Relaxed structures from a DFT study of Se on Si's site at the quadruple Shockley stacking fault (4,4) on (0001) in SiC (P63mc); 4H polytype

They can include metastable forms, forms that only their symmetry keeps from distorting, and reference structures, such as a clean host or a free molecule. Many lattices were held, and may come from another functional. Learned potentials proposed many of the starting structures, and made any amorphous part.

A periodic cell with the fault and a point defect at one site (144 C, 1 Se and 143 Si atoms), relaxed in r2SCAN:
288
Lattice="9.2277 -5.3276 0 0 10.6552 0 0 0 30.1986" pbc="T T T"
Si 4.614 -2.664 0.008
Si 7.69 -2.664 0.008
Si 0 0 0.008
Si 3.076 0 0.008
Si 6.152 0 0.008
Si 1.538 2.664 0.008
Si 4.614 2.664 0.008
Si 7.69 2.664 0.008
Si 0 5.327 0.008
Si 3.076 5.328 0.008
Si 6.152 5.328 0.008
Si 1.538 7.991 0.008
C 4.614 -2.664 1.901
C 7.69 -2.664 1.901
C 0 0 1.9
C 3.076 0 1.9
C 6.152 0 1.9
C 1.538 2.664 1.901
C 4.614 2.664 1.901
C 7.69 2.664 1.901
C 0 5.327 1.901
C 3.076 5.328 1.9
C 6.152 5.327 1.901
C 1.538 7.991 1.901
Si 6.152 -3.552 2.527
Si 1.538 -0.888 2.526
Si 4.614 -0.888 2.526
Si 7.69 -0.888 2.527
Si 0 1.776 2.526
Si 3.076 1.776 2.526
Si 6.152 1.776 2.526
Si 1.538 4.44 2.526
Si 4.614 4.44 2.526
Si 7.69 4.44 2.526
Si 0 7.103 2.527
Si 3.076 7.103 2.527
C 6.152 -3.552 4.413
C 1.538 -0.888 4.412
C 4.614 -0.888 4.412
C 7.69 -0.888 4.413
C 0.001 1.775 4.412
C 3.076 1.776 4.413
C 6.152 1.775 4.412
C 1.539 4.439 4.412
C 4.614 4.439 4.412
C 7.69 4.439 4.413
C 0 7.103 4.413
C 3.076 7.103 4.413
Si 7.691 -4.44 5.046
Si 3.076 -1.776 5.045
Si 6.152 -1.776 5.046
Si 1.539 0.888 5.046
Si 4.614 0.888 5.046
Si 7.69 0.888 5.046
Si 0.001 3.551 5.045
Si 3.076 3.551 5.046
Si 6.152 3.551 5.045
Si 1.538 6.215 5.046
Si 4.615 6.215 5.046
Si 0.001 8.879 5.046
C 7.691 -4.439 6.938
C 3.077 -1.775 6.936
C 6.152 -1.776 6.938
C 1.539 0.888 6.939
C 4.613 0.888 6.939
C 7.69 0.888 6.938
C 0.002 3.551 6.936
C 3.076 3.55 6.939
C 6.151 3.551 6.936
C 1.538 6.214 6.938
C 4.615 6.214 6.938
C 0.001 8.879 6.938
Si 6.152 -3.552 7.564
Si 1.54 -0.887 7.565
Si 4.613 -0.887 7.565
Si 7.692 -0.889 7.561
Si 0.002 1.776 7.565
Si 3.076 1.776 7.568
Si 6.151 1.776 7.565
Si 1.539 4.438 7.565
Si 4.614 4.438 7.565
Si 7.689 4.439 7.561
Si 0 7.103 7.564
Si 3.076 7.105 7.561
C 7.695 -0.891 9.445
C 7.686 4.437 9.445
C 3.076 7.109 9.445
C 6.152 -3.552 9.451
C 1.539 -0.886 9.453
C 4.614 -0.886 9.453
C 0.003 1.775 9.453
C 3.076 1.776 9.459
C 6.15 1.775 9.453
C 1.54 4.438 9.453
C 4.613 4.437 9.453
C 0.001 7.103 9.451
Si 4.614 -2.662 10.077
Si 7.693 -2.665 10.078
Si 3.076 0.002 10.09
Si 6.16 -0.004 10.072
Si 1.54 2.663 10.09
Si 4.612 2.663 10.09
Si 7.688 2.663 10.078
Si 0.003 5.326 10.078
Si 3.077 5.336 10.071
Si 6.15 5.326 10.078
Si 9.222 5.324 10.072
Si 1.539 7.994 10.078
C 4.616 -2.657 11.963
C 7.695 -2.668 11.963
C 3.077 0.005 11.991
C 6.172 -0.011 11.95
C 1.543 2.661 11.991
C 4.609 2.661 11.992
C 7.685 2.66 11.963
C 0.007 5.325 11.963
C 6.146 5.325 11.963
C 9.21 5.317 11.951
C 3.076 5.35 11.95
C 1.537 7.998 11.963
Si 6.161 -1.784 12.591
Si 9.226 -1.775 12.599
Si 1.508 0.87 12.584
Si 4.646 0.869 12.585
Si 7.702 0.885 12.591
Si 9.219 3.544 12.591
Si 3.076 3.589 12.584
Si 6.154 3.553 12.6
Si 1.535 6.227 12.591
Si 4.618 6.228 12.591
Si 7.679 6.212 12.591
Si 3.077 8.877 12.599
C 3.076 -1.774 14.486
C 6.176 -1.804 14.474
C 1.315 0.759 14.463
C 4.84 0.756 14.463
C 7.726 0.881 14.474
C 9.205 3.525 14.474
C 0.002 3.551 14.486
C 6.15 3.55 14.486
C 3.075 3.813 14.463
C 7.655 6.209 14.474
C 1.526 6.25 14.474
C 4.626 6.25 14.474
Se 3.077 1.776 14.955
Si 6.153 -3.552 15.102
Si 9.166 -3.558 15.118
Si 4.651 -0.939 15.118
Si 7.689 -0.888 15.105
Si 6.214 1.769 15.118
Si 7.69 4.44 15.104
Si 1.512 4.497 15.118
Si 4.639 4.497 15.118
Si 0.001 7.104 15.102
Si 3.075 7.103 15.105
Si 1.502 9.716 15.118
C 6.152 -3.552 17
C 9.214 -3.549 17.004
C 4.619 -0.902 17.003
C 7.688 -0.887 17.002
C 3.076 1.775 16.991
C 6.166 1.778 17.003
C 4.623 4.45 17.003
C 7.692 4.441 17.002
C 1.528 4.45 17.003
C 0 7.103 17.001
C 3.076 7.1 17.002
C 1.534 9.753 17.004
Si 6.157 -1.782 17.629
Si 9.222 -1.773 17.627
Si 1.512 0.872 17.603
Si 4.64 0.872 17.603
Si 7.697 0.886 17.629
Si 9.222 3.546 17.629
Si 3.076 3.581 17.603
Si 6.157 3.554 17.627
Si 1.536 6.223 17.629
Si 4.616 6.222 17.629
Si 7.682 6.213 17.629
Si 3.076 8.873 17.627
C 6.153 -1.778 19.515
C 9.227 -1.776 19.513
C 1.542 0.889 19.494
C 4.61 0.889 19.494
C 7.691 0.887 19.515
C 3.076 3.547 19.494
C 6.153 3.552 19.513
C 1.538 6.216 19.515
C 4.615 6.216 19.515
C 7.689 6.215 19.515
C -0.001 8.878 19.515
C 3.076 8.878 19.513
Si 4.614 -2.664 20.142
Si 7.69 -2.665 20.142
Si 3.076 -0.001 20.13
Si 6.153 -0.001 20.135
Si 1.538 2.664 20.13
Si 4.615 2.664 20.13
Si 7.69 2.663 20.142
Si 0 5.327 20.142
Si 3.076 5.328 20.135
Si 6.152 5.327 20.142
Si 1.538 7.991 20.142
Si 0 10.654 20.135
C 4.614 -2.664 22.027
C 7.69 -2.664 22.028
C 0.003 0.001 22.023
C 3.076 0.001 22.019
C 6.15 0.001 22.023
C 1.539 2.663 22.019
C 4.613 2.663 22.019
C 7.69 2.664 22.028
C 0 5.327 22.028
C 3.076 5.324 22.023
C 6.152 5.327 22.028
C 1.538 7.991 22.028
Si 3.076 1.776 22.649
Si 6.152 -3.552 22.654
Si 1.539 -0.888 22.651
Si 4.613 -0.888 22.651
Si 7.689 -0.888 22.652
Si 0.001 1.776 22.651
Si 6.151 1.776 22.651
Si 1.538 4.438 22.651
Si 4.614 4.438 22.651
Si 7.691 4.44 22.652
Si 0 7.103 22.654
Si 3.076 7.102 22.652
C 6.152 -3.552 24.54
C 1.539 -0.887 24.538
C 4.613 -0.887 24.537
C 7.689 -0.887 24.538
C 0.001 1.776 24.538
C 3.076 1.776 24.536
C 6.151 1.776 24.537
C 1.538 4.439 24.537
C 4.614 4.439 24.538
C 7.691 4.44 24.538
C 0 7.104 24.54
C 3.076 7.102 24.538
Si 7.69 -4.439 25.17
Si 3.076 -1.776 25.17
Si 6.151 -1.776 25.17
Si 1.539 0.888 25.17
Si 4.614 0.888 25.17
Si 7.689 0.888 25.17
Si 0 3.552 25.17
Si 3.076 3.551 25.17
Si 6.152 3.552 25.17
Si 1.538 6.215 25.17
Si 4.614 6.215 25.17
Si 0.001 8.88 25.17
C 7.69 -4.44 27.062
C 3.076 -1.776 27.062
C 6.152 -1.776 27.062
C 1.538 0.888 27.062
C 4.614 0.888 27.062
C 7.69 0.888 27.062
C 0 3.552 27.062
C 3.076 3.551 27.062
C 6.152 3.552 27.062
C 1.538 6.215 27.062
C 4.614 6.215 27.062
C 0 8.879 27.062
Si 6.152 -3.552 27.688
Si 1.538 -0.888 27.688
Si 4.614 -0.888 27.688
Si 7.69 -0.888 27.688
Si 0 1.776 27.688
Si 3.076 1.776 27.688
Si 6.152 1.776 27.688
Si 1.538 4.44 27.688
Si 4.614 4.44 27.688
Si 7.69 4.44 27.688
Si 0 7.103 27.688
Si 3.076 7.103 27.688
C 6.152 -3.552 29.574
C 1.538 -0.888 29.574
C 4.614 -0.888 29.574
C 7.69 -0.888 29.574
C 0 1.776 29.574
C 3.076 1.776 29.574
C 6.152 1.776 29.574
C 1.538 4.44 29.574
C 4.614 4.44 29.574
C 7.69 4.44 29.574
C 0 7.103 29.574
C 3.076 7.103 29.574

A periodic cell with the fault and a point defect at one site (144 C, 1 Se and 143 Si atoms), relaxed in r2SCAN:
288
Lattice="9.2277 -5.3276 0 0 10.6552 0 0 0 30.1986" pbc="T T T"
Si 4.613 -2.664 0.01
Si 7.689 -2.665 0.01
Si 3.075 -0.001 0.01
Si 6.151 -0.001 0.01
Si 1.537 2.663 0.01
Si 4.613 2.663 0.01
Si 7.689 2.663 0.01
Si 0 5.327 0.01
Si 3.075 5.327 0.01
Si 6.151 5.327 0.01
Si 1.537 7.991 0.01
Si -0.001 10.654 0.01
C 7.689 -2.665 1.901
C 3.075 -0.001 1.901
C 6.151 -0.001 1.901
C 1.538 2.663 1.901
C 4.613 2.663 1.901
C 7.689 2.663 1.901
C 0 5.327 1.901
C 3.075 5.327 1.901
C 6.151 5.327 1.901
C 1.538 7.99 1.901
C 4.613 7.99 1.901
C 0 10.654 1.901
Si 4.613 -0.889 2.526
Si 7.689 -0.889 2.526
Si 0 1.775 2.526
Si 3.075 1.775 2.526
Si 6.151 1.775 2.526
Si 1.538 4.439 2.526
Si 4.613 4.439 2.526
Si 7.689 4.439 2.526
Si 0 7.102 2.526
Si 3.076 7.103 2.526
Si 6.151 7.102 2.526
Si 1.538 9.766 2.526
C 4.614 -0.889 4.41
C 7.69 -0.889 4.41
C 0 1.774 4.41
C 3.076 1.775 4.41
C 6.152 1.775 4.411
C 1.538 4.438 4.41
C 4.614 4.438 4.411
C 7.69 4.438 4.41
C 0 7.102 4.41
C 3.076 7.102 4.411
C 6.152 7.102 4.411
C 1.538 9.766 4.41
Si 6.152 -1.777 5.042
Si 1.538 0.887 5.043
Si 4.614 0.887 5.042
Si 7.69 0.887 5.042
Si 0 3.55 5.042
Si 3.076 3.55 5.042
Si 6.152 3.551 5.042
Si 1.538 6.214 5.042
Si 4.614 6.214 5.042
Si 7.69 6.214 5.042
Si 0 8.878 5.042
Si 3.076 8.878 5.042
C 7.691 -4.441 6.933
C 3.076 -1.777 6.933
C 6.152 -1.777 6.933
C 1.539 0.887 6.934
C 4.614 0.887 6.933
C 7.69 0.887 6.933
C 0.001 3.55 6.933
C 3.076 3.55 6.933
C 6.153 3.551 6.933
C 1.539 6.214 6.933
C 4.615 6.214 6.933
C 0.001 8.878 6.933
Si 6.153 -3.553 7.558
Si 1.539 -0.889 7.559
Si 4.614 -0.889 7.559
Si 7.691 -0.89 7.558
Si 0.001 1.774 7.559
Si 3.077 1.774 7.559
Si 6.152 1.774 7.558
Si 1.539 4.438 7.559
Si 4.614 4.438 7.558
Si 7.691 4.439 7.559
Si 0.001 7.102 7.558
Si 3.076 7.102 7.558
C 6.154 -3.553 9.442
C 1.539 -0.889 9.445
C 4.614 -0.889 9.445
C 7.692 -0.889 9.442
C 0.001 1.775 9.445
C 3.077 1.775 9.445
C 6.153 1.774 9.442
C 1.539 4.437 9.445
C 4.615 4.438 9.442
C 7.692 4.439 9.445
C 0.001 7.103 9.443
C 3.077 7.103 9.442
Si 4.616 -2.666 10.069
Si 7.691 -2.665 10.07
Si 0.004 0 10.074
Si 3.075 0 10.074
Si 6.154 -0.002 10.069
Si 1.539 2.66 10.074
Si 4.615 2.663 10.07
Si 7.69 2.662 10.069
Si 0.001 5.328 10.069
Si 3.077 5.328 10.069
Si 6.152 5.326 10.069
Si 1.539 7.99 10.07
C 4.618 -2.666 11.954
C 7.692 -2.665 11.957
C 0.003 0 11.963
C 3.076 0 11.963
C 6.156 -0.003 11.953
C 1.54 2.661 11.963
C 4.615 2.662 11.956
C 7.688 2.661 11.954
C 0.002 5.33 11.954
C 3.077 5.33 11.953
C 6.151 5.325 11.954
C 1.54 7.991 11.957
Si 3.083 -1.779 12.579
Si 6.154 -1.778 12.584
Si 1.54 0.887 12.599
Si 4.621 0.883 12.579
Si 7.692 0.887 12.582
Si 6.152 3.55 12.584
Si 9.224 3.548 12.579
Si 0.002 3.556 12.579
Si 3.077 3.557 12.579
Si 1.54 6.216 12.584
Si 4.616 6.215 12.582
Si 7.687 6.211 12.579
C 6.155 -1.778 14.472
C 1.541 0.887 14.519
C 4.628 0.882 14.459
C 7.692 0.887 14.468
C 6.151 3.549 14.473
C 9.219 3.543 14.46
C 0 3.563 14.461
C 3.079 3.564 14.459
C 1.54 6.217 14.472
C 4.616 6.215 14.468
C 7.68 6.209 14.461
C 3.088 8.871 14.46
Si 9.196 -3.533 15.081
Si 4.616 -0.889 15.096
Si 7.689 -0.886 15.103
Si 3.114 1.796 15.081
Si 6.158 1.775 15.103
Si 1.54 4.439 15.096
Si 4.618 4.442 15.103
Si 7.691 4.438 15.096
Si 0 7.098 15.103
Si 3.079 7.099 15.102
Si 6.149 7.103 15.102
Si 1.539 9.725 15.081
C 9.035 -3.441 16.94
C 3.282 1.894 16.933
C 1.537 9.535 16.936
C 4.613 -0.887 16.994
C 7.672 -0.867 16.998
C 9.218 1.745 16.999
C 6.185 1.78 16.999
C 1.54 4.436 16.994
C 7.693 4.44 16.995
C 4.635 4.464 16.998
C 3.089 7.074 16.998
C 6.124 7.108 16.998
Si 6.152 -1.776 17.62
Si 9.204 -1.732 17.624
Se 1.538 0.886 17.608
Si 4.667 0.888 17.623
Si 7.691 0.886 17.628
Si 9.202 3.504 17.624
Si 3.105 3.596 17.623
Si 6.154 3.552 17.62
Si 1.54 6.213 17.62
Si 4.616 6.215 17.628
Si 7.639 6.214 17.624
Si 3.102 8.834 17.623
C 6.152 -1.776 19.512
C 9.226 -1.771 19.513
C 4.619 0.887 19.513
C 7.69 0.887 19.518
C 9.224 3.547 19.513
C 3.078 3.556 19.513
C 6.152 3.551 19.512
C 1.538 6.215 19.512
C 4.614 6.215 19.518
C 7.684 6.214 19.514
C 3.08 8.874 19.513
C 1.536 0.887 19.647
Si 4.619 -2.668 20.145
Si 7.688 -2.663 20.141
Si 6.157 -0.002 20.145
Si 4.616 2.665 20.141
Si 7.686 2.66 20.145
Si 0 5.332 20.145
Si 3.077 5.332 20.145
Si 6.147 5.325 20.145
Si 1.538 7.988 20.14
Si 3.104 -0.017 20.161
Si 1.538 2.695 20.161
Si 9.199 5.31 20.162
C 4.616 -2.664 22.032
C 7.69 -2.664 22.028
C 3.082 -0.004 22.041
C 6.153 -0.002 22.032
C 1.538 2.671 22.041
C 4.614 2.663 22.028
C 7.688 2.663 22.032
C 0.001 5.329 22.032
C 3.075 5.329 22.032
C 6.151 5.326 22.032
C 9.22 5.323 22.042
C 1.538 7.991 22.028
Si 6.153 -3.553 22.657
Si 9.225 -3.551 22.659
Si 4.62 -0.892 22.665
Si 7.691 -0.889 22.657
Si 3.078 1.777 22.659
Si 6.151 1.775 22.657
Si 1.538 4.447 22.665
Si 4.613 4.439 22.658
Si 7.683 4.435 22.666
Si 0 7.104 22.658
Si 3.076 7.104 22.658
Si 1.538 9.764 22.659
C 6.152 -3.552 24.543
C 1.538 -0.889 24.544
C 4.615 -0.889 24.548
C 7.69 -0.888 24.544
C -0.001 1.776 24.544
C 3.076 1.776 24.544
C 6.151 1.775 24.544
C 1.538 4.442 24.548
C 4.613 4.439 24.544
C 7.687 4.438 24.548
C 0 7.104 24.544
C 3.076 7.104 24.544
Si 7.689 -4.44 25.177
Si 3.076 -1.777 25.177
Si 6.153 -1.777 25.177
Si 1.538 0.888 25.175
Si 4.614 0.888 25.176
Si 7.69 0.888 25.175
Si 0 3.552 25.177
Si 3.076 3.552 25.177
Si 6.15 3.551 25.177
Si 1.538 6.217 25.177
Si 4.614 6.215 25.175
Si -0.001 8.879 25.177
C 7.689 -4.44 27.067
C 3.075 -1.776 27.067
C 6.152 -1.777 27.068
C 1.537 0.888 27.067
C 4.613 0.888 27.067
C 7.689 0.888 27.066
C -0.001 3.551 27.067
C 3.075 3.551 27.067
C 6.151 3.551 27.068
C 1.537 6.216 27.068
C 4.613 6.215 27.067
C 0 8.879 27.067
Si 6.151 -3.552 27.692
Si 1.537 -0.888 27.692
Si 4.614 -0.888 27.692
Si 7.689 -0.888 27.692
Si 0 1.775 27.692
Si 3.075 1.775 27.692
Si 6.151 1.775 27.692
Si 1.537 4.44 27.692
Si 4.613 4.439 27.692
Si 7.689 4.439 27.692
Si -0.001 7.103 27.692
Si 3.076 7.103 27.692
C 1.537 -0.889 29.577
C 4.613 -0.889 29.577
C 7.689 -0.888 29.577
C 0 1.775 29.577
C 3.075 1.775 29.577
C 6.151 1.775 29.577
C 1.537 4.439 29.577
C 4.613 4.439 29.577
C 7.689 4.439 29.577
C -0.001 7.103 29.577
C 3.075 7.103 29.577
C 6.151 7.103 29.577

A periodic cell with the fault and a point defect at one site (144 C, 1 Se and 143 Si atoms), relaxed in r2SCAN:
288
Lattice="9.2277 -5.3276 0 0 10.6552 0 0 0 30.1986" pbc="T T T"
Si 4.615 -2.663 0.007
Si 7.691 -2.663 0.007
Si 0.001 0.001 0.007
Si 3.077 0.001 0.008
Si 6.153 0.001 0.007
Si 1.539 2.665 0.008
Si 4.615 2.665 0.007
Si 7.691 2.665 0.007
Si 0.001 5.329 0.007
Si 3.077 5.328 0.007
Si 6.153 5.328 0.008
Si 1.539 7.992 0.007
C 4.615 -2.663 1.9
C 7.691 -2.663 1.9
C 0.001 0.001 1.9
C 3.077 0.001 1.9
C 6.153 0.001 1.9
C 1.539 2.665 1.9
C 4.615 2.665 1.9
C 7.691 2.665 1.9
C 0.001 5.329 1.9
C 3.077 5.329 1.9
C 6.153 5.329 1.9
C 1.539 7.993 1.9
Si 6.153 -3.55 2.525
Si 1.539 -0.887 2.525
Si 4.615 -0.887 2.525
Si 7.691 -0.887 2.525
Si 0.001 1.777 2.525
Si 3.077 1.777 2.525
Si 6.153 1.777 2.525
Si 1.539 4.441 2.525
Si 4.615 4.441 2.525
Si 7.691 4.441 2.525
Si 0.001 7.105 2.525
Si 3.078 7.105 2.525
C 6.154 -3.55 4.411
C 1.54 -0.886 4.411
C 4.616 -0.886 4.411
C 7.692 -0.886 4.411
C 0.002 1.777 4.411
C 3.078 1.778 4.411
C 6.154 1.777 4.41
C 1.54 4.442 4.411
C 4.616 4.442 4.411
C 7.692 4.441 4.412
C 0.002 7.105 4.411
C 3.078 7.105 4.411
Si 7.692 -4.438 5.044
Si 3.078 -1.774 5.043
Si 6.155 -1.774 5.044
Si 1.54 0.89 5.043
Si 4.617 0.89 5.043
Si 7.692 0.89 5.044
Si 0.002 3.554 5.043
Si 3.079 3.554 5.043
Si 6.154 3.553 5.043
Si 1.541 6.218 5.043
Si 4.616 6.218 5.044
Si 0.002 8.881 5.044
C 7.694 -4.437 6.938
C 3.079 -1.773 6.937
C 6.156 -1.774 6.936
C 1.542 0.891 6.937
C 4.618 0.89 6.936
C 7.693 0.89 6.936
C 0.004 3.554 6.936
C 3.079 3.555 6.936
C 6.154 3.553 6.935
C 1.542 6.219 6.935
C 4.617 6.218 6.936
C 0.003 8.882 6.938
Si 6.155 -3.549 7.563
Si 1.542 -0.886 7.559
Si 4.618 -0.887 7.558
Si 7.694 -0.885 7.563
Si 0.003 1.779 7.559
Si 3.081 1.779 7.556
Si 6.156 1.778 7.562
Si 1.541 4.445 7.557
Si 4.618 4.443 7.562
Si 7.689 4.44 7.559
Si 0.003 7.105 7.563
Si 3.08 7.106 7.563
C 6.156 -3.549 9.448
C 4.622 -0.888 9.448
C 7.694 -0.887 9.448
C 3.083 1.78 9.45
C 6.155 1.777 9.447
C 1.541 4.449 9.446
C 4.616 4.442 9.447
C 7.684 4.438 9.448
C 0.003 7.106 9.448
C 3.079 7.107 9.448
C 1.542 -0.885 9.456
C 0.005 1.777 9.457
Si 3.088 0.003 10.035
Si 1.548 2.676 10.034
Si 9.217 5.32 10.039
Si 4.618 -2.666 10.073
Si 7.686 -2.66 10.076
Si 6.159 0.003 10.075
Si 4.623 2.67 10.076
Si 7.692 2.659 10.075
Si -0.001 5.333 10.072
Si 3.082 5.332 10.075
Si 6.148 5.333 10.074
Si 1.539 7.987 10.077
C 1.56 2.758 11.949
C 4.617 -2.661 11.959
C 7.692 -2.664 11.966
C 3.158 -0.027 11.954
C 6.159 -0.002 11.959
C 4.625 2.669 11.963
C 7.686 2.652 11.96
C 0.003 5.33 11.958
C 3.08 5.336 11.96
C 6.141 5.33 11.96
C 9.127 5.264 11.953
C 1.539 7.991 11.966
Si 6.147 -1.771 12.589
Si 9.197 -1.749 12.605
Se 1.517 0.884 12.551
Si 4.663 0.911 12.603
Si 7.689 0.883 12.587
Si 9.215 3.498 12.604
Si 3.122 3.584 12.601
Si 6.161 3.556 12.59
Si 1.541 6.208 12.59
Si 4.61 6.219 12.587
Si 7.64 6.229 12.605
Si 3.082 8.839 12.606
C 6.149 -1.778 14.476
C 9.226 -1.775 14.479
C 1.536 0.882 14.503
C 4.619 0.886 14.479
C 7.689 0.884 14.476
C 9.222 3.542 14.481
C 3.078 3.554 14.478
C 6.152 3.551 14.476
C 1.536 6.211 14.477
C 4.612 6.214 14.476
C 7.68 6.213 14.481
C 3.077 8.874 14.48
Si 9.188 -3.534 15.111
Si 4.614 -0.892 15.107
Si 7.681 -0.887 15.108
Si 3.109 1.792 15.11
Si 6.158 1.777 15.108
Si 9.224 1.762 15.112
Si 1.536 4.44 15.107
Si 4.619 4.442 15.109
Si 7.682 4.434 15.108
Si 3.074 7.093 15.108
Si 6.14 7.104 15.111
Si 1.535 9.721 15.112
C 9.224 -3.559 16.995
C 4.608 -0.893 16.999
C 7.683 -0.894 17.001
C 3.066 1.769 16.994
C 6.146 1.771 17.001
C 9.222 1.769 17.003
C 1.532 4.435 16.999
C 4.608 4.435 17.001
C 7.683 4.434 17
C 3.07 7.098 17.001
C 6.145 7.099 17.002
C 1.53 9.764 16.996
Si 6.146 -1.781 17.628
Si 9.223 -1.778 17.625
Si 1.532 0.882 17.626
Si 4.611 0.881 17.625
Si 7.684 0.883 17.628
Si 6.146 3.547 17.627
Si 9.218 3.545 17.627
Si 3.07 3.55 17.625
Si 1.533 6.211 17.628
Si 4.608 6.211 17.628
Si 7.681 6.208 17.626
Si 3.074 8.873 17.626
C 6.148 -1.778 19.513
C 9.225 -1.78 19.511
C 1.535 0.885 19.51
C 4.61 0.886 19.511
C 7.687 0.885 19.513
C 3.073 3.548 19.511
C 6.149 3.549 19.513
C 9.225 3.549 19.512
C 1.535 6.212 19.513
C 4.611 6.213 19.513
C 7.687 6.213 19.512
C 3.072 8.877 19.511
Si 7.687 -2.666 20.14
Si 3.073 -0.003 20.139
Si 6.149 -0.002 20.14
Si 9.225 -0.003 20.14
Si 1.535 2.661 20.139
Si 4.612 2.662 20.14
Si 7.687 2.661 20.14
Si 3.073 5.325 20.141
Si 6.149 5.325 20.14
Si 9.225 5.325 20.14
Si 1.535 7.988 20.14
Si 4.611 7.989 20.14
C 7.688 -2.665 22.026
C 3.074 -0.001 22.026
C 6.15 -0.001 22.027
C 9.226 -0.002 22.026
C 1.536 2.662 22.026
C 4.612 2.662 22.026
C 7.688 2.662 22.027
C 3.074 5.326 22.027
C 6.151 5.326 22.027
C 9.226 5.326 22.026
C 1.536 7.99 22.026
C 4.612 7.99 22.026
Si 9.226 -3.553 22.653
Si 4.612 -0.889 22.653
Si 7.688 -0.889 22.653
Si 3.075 1.775 22.653
Si 6.15 1.775 22.653
Si 9.226 1.774 22.653
Si 1.537 4.438 22.653
Si 4.613 4.438 22.653
Si 7.689 4.438 22.653
Si 3.074 7.102 22.653
Si 6.15 7.102 22.653
Si 1.537 9.766 22.653
C 6.151 -3.552 24.539
C 1.538 -0.888 24.539
C 4.613 -0.888 24.539
C 7.689 -0.888 24.539
C 0 1.776 24.539
C 3.076 1.775 24.539
C 6.152 1.776 24.539
C 1.538 4.439 24.539
C 4.614 4.439 24.539
C 7.69 4.439 24.539
C 0 7.103 24.539
C 3.076 7.103 24.539
Si 7.69 -4.44 25.171
Si 3.076 -1.776 25.171
Si 6.151 -1.776 25.171
Si 1.538 0.888 25.171
Si 4.614 0.888 25.171
Si 7.69 0.888 25.171
Si 0 3.551 25.171
Si 3.076 3.551 25.171
Si 6.152 3.552 25.171
Si 1.538 6.215 25.171
Si 4.614 6.215 25.171
Si 0 8.879 25.171
C 7.69 -4.439 27.063
C 3.076 -1.776 27.063
C 6.152 -1.776 27.063
C 1.538 0.888 27.063
C 4.614 0.888 27.063
C 7.69 0.888 27.063
C 0 3.552 27.063
C 3.076 3.552 27.063
C 6.152 3.552 27.063
C 1.538 6.216 27.063
C 4.614 6.216 27.063
C 0 8.88 27.063
Si 6.152 -3.551 27.688
Si 1.538 -0.888 27.688
Si 4.614 -0.888 27.688
Si 7.69 -0.888 27.688
Si 0 1.776 27.688
Si 3.076 1.776 27.688
Si 6.152 1.776 27.688
Si 1.538 4.44 27.688
Si 4.614 4.44 27.688
Si 7.69 4.44 27.688
Si 0 7.104 27.688
Si 3.076 7.104 27.688
C 6.153 -3.551 29.574
C 1.539 -0.887 29.574
C 4.615 -0.887 29.574
C 7.691 -0.887 29.574
C 0.001 1.777 29.574
C 3.077 1.777 29.574
C 6.153 1.777 29.574
C 1.539 4.44 29.574
C 4.615 4.44 29.574
C 7.691 4.44 29.574
C 0.001 7.104 29.574
C 3.077 7.104 29.574
